Relaxed point defects in Bi3AsS6 (P21/m)

Each is one defect in a periodic cell, named by the atoms that it adds and removes. Nearby atoms may have rearranged, and its site needn't be the most stable one. Unless it was free, the lattice is the bulk crystal's, which may come from another functional.

As in place of one S atom (As7Bi18S35, charge +2, atomic moments summing to 0.6 μB), loosely relaxed in r2SCAN+rVV10:
60
Lattice="0 11.6258 0 -3.7107 0 11.1889 11.8378 0 0.0653" pbc="T T T"
As 9.334 5.47 0.238
As 9.33 8.95 0.451
As 9.688 1.033 0.591
S 4.556 4.899 0.712
S 4.218 8.795 0.797
S 4.423 1.062 0.944
S 10.735 7.076 1.064
S 10.848 10.683 1.161
S 11.159 2.421 1.607
Bi 6.314 2.93 1.702
Bi 6.255 6.79 1.803
Bi 6.133 10.748 1.83
S 8.215 5.031 2.239
S 8.172 0.959 2.364
S 8.154 8.826 2.371
As 1.354 11.58 2.431
S 1.813 4.863 2.813
S 1.5 9.335 2.9
Bi -0.722 4.769 3.568
Bi -0.969 0.892 3.902
Bi -1.014 8.808 3.918
S 5.266 6.782 4.318
S 5.324 2.885 4.467
S 5.055 10.702 4.549
Bi 2.529 6.75 4.642
Bi 2.6 2.894 4.704
S -0.264 6.747 5.34
Bi 2.388 10.755 5.26
S -0.218 2.926 5.391
S 8.378 4.898 5.601
S 8.411 8.783 5.76
S -0.413 10.534 5.799
S 8.371 0.905 5.862
S 2.767 4.855 6.441
Bi 5.785 4.859 6.368
Bi 5.647 0.988 6.544
Bi 5.687 8.748 6.488
S 2.868 8.634 6.905
S 2.859 1.238 6.952
Bi 8.983 6.727 7.38
Bi 8.897 2.879 7.564
Bi 8.92 10.644 7.611
S 6.393 3.023 8.292
S 6.54 6.791 8.291
S 6.355 10.587 8.361
S 0 2.952 8.901
S -0.002 6.703 8.859
S 0.021 10.508 8.982
Bi 1.952 4.792 9.509
Bi 1.927 8.744 9.51
Bi 1.872 1.007 9.678
S -2.774 1.311 9.786
S -2.721 4.843 10.008
S -2.579 8.488 10.135
S 3.692 2.873 10.432
S 3.956 6.758 10.461
S 3.604 10.641 10.549
As -1.455 2.889 10.687
As -1.269 6.551 10.72
As -1.13 10.071 10.937

As in place of one S atom (As7Bi18S35, charge +4, atomic moments summing to 0.6 μB), loosely relaxed in r2SCAN+rVV10:
60
Lattice="0 11.6258 0 -3.7107 0 11.1889 11.8378 0 0.0653" pbc="T T T"
As 9.262 0.472 0.32
As 9.258 5.238 0.316
As 9.381 8.688 0.487
S 4.52 8.614 0.75
S 4.219 1.008 0.774
S 4.438 4.712 0.814
S 10.737 10.452 1.12
S 10.676 6.893 1.214
S 10.909 2.848 1.581
Bi 6.216 2.85 1.732
Bi 6.158 6.653 1.842
Bi 6.239 10.523 1.85
As 1.155 2.57 2.035
S 8.203 0.808 2.313
S 8.18 4.779 2.293
S 8.074 8.675 2.407
S 1.618 4.657 2.822
S 1.742 8.83 2.897
Bi -0.947 4.895 3.79
Bi -0.773 8.812 3.783
Bi -1.237 1.059 4
S 5.268 10.69 4.398
S 5.187 2.987 4.459
S 5.298 6.863 4.475
Bi 2.536 6.894 4.75
Bi 2.557 10.69 4.705
Bi 2.56 2.967 5.09
S -0.218 6.848 5.451
S -0.239 10.72 5.522
S -0.367 3.003 5.56
S 8.426 8.819 5.696
S 8.484 1.055 5.753
S 8.449 4.859 5.758
Bi 5.706 4.899 6.447
Bi 5.784 8.799 6.443
Bi 5.72 1.036 6.506
S 2.786 8.846 6.539
S 2.856 4.915 6.777
S 3.004 0.954 6.919
Bi 9.01 10.642 7.47
Bi 8.986 3.029 7.566
Bi 8.917 6.805 7.566
S 6.47 2.946 8.312
S 6.41 6.872 8.29
S 6.536 10.744 8.316
S 0.11 2.68 8.835
S -0.008 6.712 8.902
S 0.025 10.465 8.896
Bi 2.056 0.891 9.491
Bi 1.759 8.581 9.512
Bi 1.895 4.662 9.602
S -2.786 5.136 9.811
S -2.716 8.694 9.974
S -2.52 0.668 10.165
S 3.687 2.798 10.462
S 3.863 6.564 10.574
S 3.926 10.674 10.567
As -1.474 6.69 10.692
As -1.298 10.35 10.773
As -1.035 2.301 10.862

S in place of one Bi atom (As6Bi17S37, charge +1), loosely relaxed in r2SCAN+rVV10:
60
Lattice="0 11.6258 0 -3.7107 0 11.1889 11.8378 0 0.0653" pbc="T T T"
As 9.246 9.411 0.213
As 9.604 4.952 0.516
As 9.339 1.257 0.571
S 4.319 8.87 0.655
S 4.505 5.014 0.756
S 4.369 1.027 0.959
S 10.71 10.994 0.992
S 10.743 3.032 1.238
S 11.102 6.371 1.503
Bi 6.369 6.87 1.647
Bi 6.117 3.001 1.766
Bi 6.198 10.819 1.872
S 8.282 8.913 2.225
S 8.15 4.977 2.306
S 8.098 1.126 2.469
S 1.812 8.743 2.89
S 1.273 0.865 3.018
S 1.826 4.593 3.009
Bi -0.718 8.722 3.502
Bi -0.719 4.764 3.612
S -0.414 0.85 4.15
S 5.274 6.728 4.31
S 5.234 2.776 4.505
S 5.232 10.658 4.48
Bi 2.533 6.678 4.659
Bi 2.553 10.552 4.942
Bi 2.546 2.806 4.99
S -0.298 6.849 5.311
S -0.34 10.743 5.417
S -0.302 2.365 5.553
S 8.408 4.803 5.649
S 8.444 8.759 5.709
S 8.34 0.824 5.869
Bi 5.718 4.806 6.36
Bi 5.717 8.599 6.372
Bi 5.601 0.913 6.609
S 2.847 4.793 6.735
S 2.876 8.593 6.73
S 2.838 0.816 7.004
Bi 8.974 6.689 7.34
Bi 8.836 2.78 7.576
Bi 8.797 10.569 7.637
S 6.508 6.749 8.248
S 6.334 2.945 8.314
S 6.31 10.502 8.369
S 0.024 6.831 8.841
S -0.002 2.992 8.874
S -0.167 10.645 8.974
Bi 1.931 8.781 9.41
Bi 1.995 4.922 9.536
Bi 1.718 1.075 9.617
S -2.809 1.37 9.918
S -2.643 4.921 9.89
S -2.643 8.519 10.225
S 3.705 6.941 10.334
S 3.591 2.91 10.502
S 3.784 10.729 10.56
As -1.472 2.959 10.671
As -1.258 6.632 10.721
As -1.162 10.156 10.958

S in place of one Bi atom (As6Bi17S37, charge -1), loosely relaxed in r2SCAN+rVV10:
60
Lattice="0 11.6258 0 -3.7107 0 11.1889 11.8378 0 0.0653" pbc="T T T"
As 9.298 9.159 0.286
As 9.25 5.218 0.453
As 9.642 1.131 0.569
S 4.226 1.191 0.586
S 4.508 8.783 0.822
S 4.43 4.857 0.915
S 10.794 10.769 1.128
S 11.067 2.631 1.413
S 10.708 6.573 1.402
Bi 6.341 10.737 1.682
Bi 6.097 6.836 1.751
Bi 6.216 3.001 1.977
S 8.133 8.876 2.262
S 8.246 1.038 2.391
S 8.087 4.835 2.412
S 1.707 8.642 2.946
S 1.859 0.93 3.016
S 1.74 4.799 2.977
Bi -0.763 4.812 3.61
Bi -0.693 0.996 3.709
Bi -0.78 8.741 3.743
S 5.287 10.714 4.304
S 5.169 6.737 4.432
S 5.238 2.965 4.484
Bi 2.412 6.754 4.832
Bi 2.534 10.639 4.883
Bi 2.449 2.852 4.973
S -0.38 6.755 5.437
S -0.288 2.852 5.528
S -0.225 10.573 5.542
S 8.405 8.779 5.573
S 8.476 1.022 5.722
S 8.387 4.816 5.79
Bi 5.692 8.742 6.336
Bi 5.627 0.942 6.452
Bi 5.588 4.871 6.523
S 2.929 0.885 6.871
S 2.847 4.823 6.923
S 2.948 8.667 6.873
Bi 9.016 10.623 7.323
Bi 8.843 2.901 7.539
Bi 8.899 6.775 7.499
S 6.373 6.889 8.245
S 6.516 10.647 8.224
S 6.34 2.886 8.352
S -0.143 2.832 8.908
S -0.025 6.841 8.922
S 0.087 10.625 8.934
Bi 1.89 8.77 9.488
Bi 1.722 4.723 9.56
S -2.862 5.275 9.796
S -2.589 0.722 9.971
S -2.739 8.771 9.972
S 1.942 1.085 10.297
S 3.345 2.622 10.464
S 4.051 10.5 10.497
S 3.827 6.596 10.587
As -1.516 6.793 10.68
As -1.308 10.457 10.687
As -1.287 2.493 10.754

S in place of one Bi atom (As6Bi17S37, charge -3), loosely relaxed in r2SCAN+rVV10:
60
Lattice="0 11.6258 0 -3.7107 0 11.1889 11.8378 0 0.0653" pbc="T T T"
As 9.456 5.062 0.387
As 9.479 8.672 0.398
S 4.356 8.877 0.715
S 4.236 0.995 0.81
S 4.444 4.746 0.841
As 10.182 1.017 1.099
S 10.87 3.546 1.104
S 10.679 6.857 1.231
S 10.889 10.169 1.216
Bi 6.281 2.898 1.724
Bi 6.073 6.757 1.666
Bi 6.378 10.686 1.683
S 8.035 4.959 2.28
S 8.064 8.709 2.267
S 8.328 0.976 2.434
S 1.454 1.011 2.831
S 1.689 8.724 3.026
S -0.589 1.102 3.098
S 1.684 4.79 3.061
Bi -0.882 8.875 3.85
Bi -0.832 4.589 3.905
S 5.149 6.773 4.326
S 5.222 10.766 4.308
S 5.264 2.928 4.41
Bi 2.348 6.771 4.828
Bi 2.303 10.665 4.858
Bi 2.334 2.898 4.979
S -0.375 6.757 5.447
S 8.45 8.865 5.6
S -0.209 10.495 5.724
S 8.512 1.05 5.849
S 8.502 4.762 5.818
S -0.146 3.078 5.868
Bi 5.725 0.992 6.348
Bi 5.667 4.842 6.346
Bi 5.704 8.788 6.26
S 2.985 8.785 6.793
S 2.948 0.942 6.923
S 2.979 4.815 6.857
Bi 8.962 10.649 7.443
Bi 8.922 6.771 7.491
Bi 8.88 2.894 7.72
S 6.384 6.889 8.157
S 6.438 10.636 8.222
S 6.328 2.954 8.3
S -0.03 6.755 8.827
S -0.108 10.645 8.972
S -0.176 2.783 9.075
Bi 1.927 8.732 9.421
Bi 1.953 0.955 9.489
Bi 1.844 4.755 9.53
S -2.882 5.237 9.749
S -2.615 8.637 10.058
S -2.722 0.901 10.219
S 3.657 2.867 10.44
S 3.516 6.773 10.356
S 3.688 10.689 10.368
As -1.428 6.688 10.629
As -1.178 10.305 10.907
As -1.211 2.351 11.047

S in place of one Bi atom (As6Bi17S37, charge -2, atomic moments summing to 0.7 μB), loosely relaxed in r2SCAN+rVV10:
60
Lattice="0 11.6258 0 -3.7107 0 11.1889 11.8378 0 0.0653" pbc="T T T"
As 9.423 8.528 0.449
As 9.586 4.902 0.453
S 4.233 0.862 0.794
S 4.471 8.636 0.807
S 4.441 4.556 0.855
As 10.119 0.798 0.996
S 11.017 3.425 1.232
S 10.848 10.097 1.198
S 10.705 6.795 1.301
Bi 6.338 2.75 1.725
Bi 6.104 6.582 1.695
Bi 6.339 10.493 1.694
S 8.134 4.726 2.282
S 8.058 8.548 2.327
S 8.368 0.77 2.404
S 1.465 1.075 2.708
S -0.504 0.994 2.981
S 1.731 4.949 3.077
S 1.7 8.889 3.063
Bi -0.808 4.827 3.882
Bi -0.855 8.963 3.944
S 5.175 6.93 4.347
S 5.208 10.904 4.317
S 5.215 3.089 4.391
Bi 2.397 6.938 4.819
Bi 2.37 10.8 4.945
Bi 2.345 3.081 5.016
S -0.31 6.907 5.552
S 8.453 9 5.629
S 8.46 1.203 5.728
S -0.242 3.137 5.729
S 8.449 5.004 5.705
S -0.214 10.715 5.702
Bi 5.652 5.005 6.338
Bi 5.702 8.959 6.279
Bi 5.741 1.162 6.353
S 2.926 4.948 6.845
S 2.967 8.963 6.811
S 2.932 1.105 6.938
Bi 8.975 10.861 7.387
Bi 8.954 3.141 7.494
Bi 8.878 6.939 7.525
S 6.335 7.034 8.162
S 6.456 10.805 8.213
S 6.432 3.095 8.256
S -0.097 6.623 8.929
S -0.206 2.577 9.025
S -0.117 10.449 8.955
Bi 1.958 0.792 9.469
Bi 1.886 8.558 9.529
Bi 1.808 4.602 9.576
S -3.007 5.236 9.706
S -2.75 8.617 10.016
S -2.678 0.588 10.303
S 3.647 2.709 10.417
S 3.534 6.557 10.382
S 3.68 10.523 10.396
As -1.563 6.644 10.666
As -1.33 10.303 10.837
As -1.154 2.184 11.034

S in place of one As atom (As5Bi18S37, charge +1), relaxed in r2SCAN+rVV10:
60
Lattice="0 11.6258 0 -3.7107 0 11.1889 11.8378 0 0.0653" pbc="T T T"
As 9.152 5.381 0.351
S 9.395 1.608 0.605
As 9.577 9.027 0.56
S 4.283 1.15 0.678
S 4.558 8.824 0.859
S 10.82 2.895 0.982
S 4.439 4.924 0.951
S 10.621 6.996 1.138
S 11.097 10.362 1.5
Bi 6.242 10.722 1.664
Bi 6.14 3.059 1.754
Bi 6.155 6.884 1.932
S 8.36 1.254 2.294
S 8.135 4.943 2.345
S 8.117 8.981 2.375
S 1.784 0.925 2.941
S 1.659 4.763 2.999
S 1.778 8.533 3.015
Bi -0.706 0.876 3.684
Bi -0.755 8.679 3.705
Bi -0.811 4.762 3.876
S 5.248 10.567 4.346
S 5.202 2.889 4.381
S 5.178 6.686 4.486
Bi 2.473 2.845 4.841
Bi 2.547 10.539 4.764
Bi 2.395 6.664 4.929
S -0.297 10.621 5.457
S 8.42 0.921 5.617
S -0.317 2.787 5.551
S -0.319 6.627 5.604
S 8.389 8.646 5.672
S 8.406 4.726 5.762
Bi 5.682 0.882 6.377
Bi 5.676 8.66 6.423
Bi 5.594 4.753 6.512
S 2.933 0.845 6.803
S 2.867 8.685 6.843
S 2.874 4.701 6.968
Bi 8.93 10.551 7.34
Bi 8.891 2.786 7.445
Bi 8.905 6.651 7.55
S 6.467 10.638 8.246
S 6.411 2.78 8.288
S 6.368 6.743 8.273
S 0.087 10.591 8.845
S -0.026 6.882 8.94
S -0.117 2.926 8.981
Bi 2.029 1.052 9.385
Bi 1.981 8.813 9.502
Bi 1.794 4.885 9.584
S -2.806 5.214 9.933
S -2.699 8.776 9.9
S -2.545 0.679 10.115
S 3.684 3.014 10.446
S 3.683 10.804 10.389
S 3.79 6.714 10.578
As -1.489 6.795 10.706
As -1.289 10.445 10.694
As -1.141 2.389 10.932

S in place of one As atom (As5Bi18S37, charge -1), relaxed in r2SCAN+rVV10:
60
Lattice="0 11.6258 0 -3.7107 0 11.1889 11.8378 0 0.0653" pbc="T T T"
As 9.457 5.141 0.421
As 9.647 8.814 0.584
S 9.674 1.664 0.726
S 4.22 5.069 0.712
S 4.501 1.1 0.789
S 4.492 8.983 0.894
S 10.882 6.816 1.136
S 10.84 3.281 1.173
Bi 6.205 3.062 1.628
S 11.074 10.2 1.603
Bi 6.225 6.956 1.725
Bi 6.272 10.816 1.658
S 8.311 1.431 2.254
S 8.195 5.062 2.298
S 8.178 8.791 2.352
S 1.72 0.812 2.911
S 1.653 4.742 3.018
S 1.796 8.47 3.06
Bi -0.779 0.762 3.69
Bi -0.731 8.547 3.753
Bi -0.826 4.743 3.946
S 5.208 2.826 4.314
S 5.205 6.693 4.406
S 5.228 10.511 4.393
Bi 2.489 2.731 4.758
Bi 2.519 10.494 4.836
Bi 2.462 6.611 4.928
S -0.3 2.696 5.513
S -0.322 10.532 5.472
S 8.361 0.937 5.573
S 8.451 4.788 5.717
S -0.235 6.54 5.753
S 8.458 8.562 5.795
Bi 5.644 0.865 6.33
Bi 5.659 4.714 6.389
Bi 5.63 8.589 6.427
S 2.885 0.823 6.79
S 2.968 4.578 6.884
S 2.899 8.616 6.88
Bi 8.893 2.734 7.377
Bi 8.857 10.533 7.514
Bi 8.909 6.648 7.552
S 6.418 2.808 8.236
S 6.334 10.624 8.208
S 6.388 6.647 8.301
S -0.071 2.96 8.873
S -0.105 10.82 8.896
S -0.183 6.933 9.076
Bi 1.894 4.983 9.414
Bi 1.937 1.079 9.48
Bi 1.875 8.876 9.587
S -2.872 9.148 9.835
S -2.78 1.109 10.023
S -2.631 4.728 10.138
S 3.583 3.141 10.37
S 3.612 6.928 10.427
S 3.692 10.778 10.425
As -1.334 2.797 10.738
As -1.523 10.715 10.672
As -1.209 6.367 10.984

As in place of one S atom (As7Bi18S35, charge +5), loosely relaxed in r2SCAN+rVV10:
60
Lattice="0 11.6255 0 -3.7115 0 11.1892 11.8383 0 0.0646" pbc="T T T"
As 9.266 5.5 0.23
As 9.268 0.641 0.325
As 9.407 8.884 0.489
S 4.314 8.892 0.63
S 4.492 5.018 0.831
S 4.447 1.146 0.986
S 10.767 7.075 1.065
S 10.768 10.667 1.129
S 11.074 2.696 1.57
Bi 6.186 3.063 1.797
As 1.348 2.617 1.915
Bi 6.28 6.925 1.918
Bi 6.192 10.8 1.891
S 8.144 1.064 2.315
S 8.202 5.125 2.259
S 8.205 8.885 2.441
S 1.583 4.674 2.753
S 1.779 8.645 2.923
Bi -1.033 4.651 3.781
Bi -0.763 8.58 3.754
Bi 10.472 0.752 4.14
S 5.277 6.698 4.409
S 5.224 2.698 4.534
S 5.242 10.481 4.484
Bi 2.546 6.69 4.747
Bi 2.544 10.514 4.768
Bi 2.61 2.694 5.13
S -0.247 6.602 5.423
S -0.374 2.732 5.487
S 8.353 4.75 5.543
S -0.27 10.492 5.565
S 8.398 0.753 5.808
S 8.418 8.636 5.753
Bi 5.719 4.675 6.424
Bi 5.786 8.562 6.522
Bi 5.604 0.793 6.577
S 2.775 8.649 6.589
S 2.841 4.669 6.753
S 2.911 0.8 6.969
Bi 9.002 6.563 7.323
Bi 8.943 2.769 7.478
Bi 8.984 10.421 7.627
S 6.419 2.803 8.264
S 6.558 6.62 8.297
S 6.478 10.495 8.409
S 0.041 6.844 8.831
S 0.073 3.081 8.943
S -0.037 10.713 9.01
Bi 1.739 8.82 9.369
Bi 2.043 4.915 9.663
Bi 1.939 1.129 9.752
S -2.745 1.356 9.82
S -2.681 4.966 9.984
S -2.564 8.607 10.132
S 3.925 6.866 10.514
As -1.504 3.015 10.56
S 3.703 2.997 10.563
S 3.846 10.875 10.601
As -1.232 6.697 10.737
As -1.14 10.211 10.997
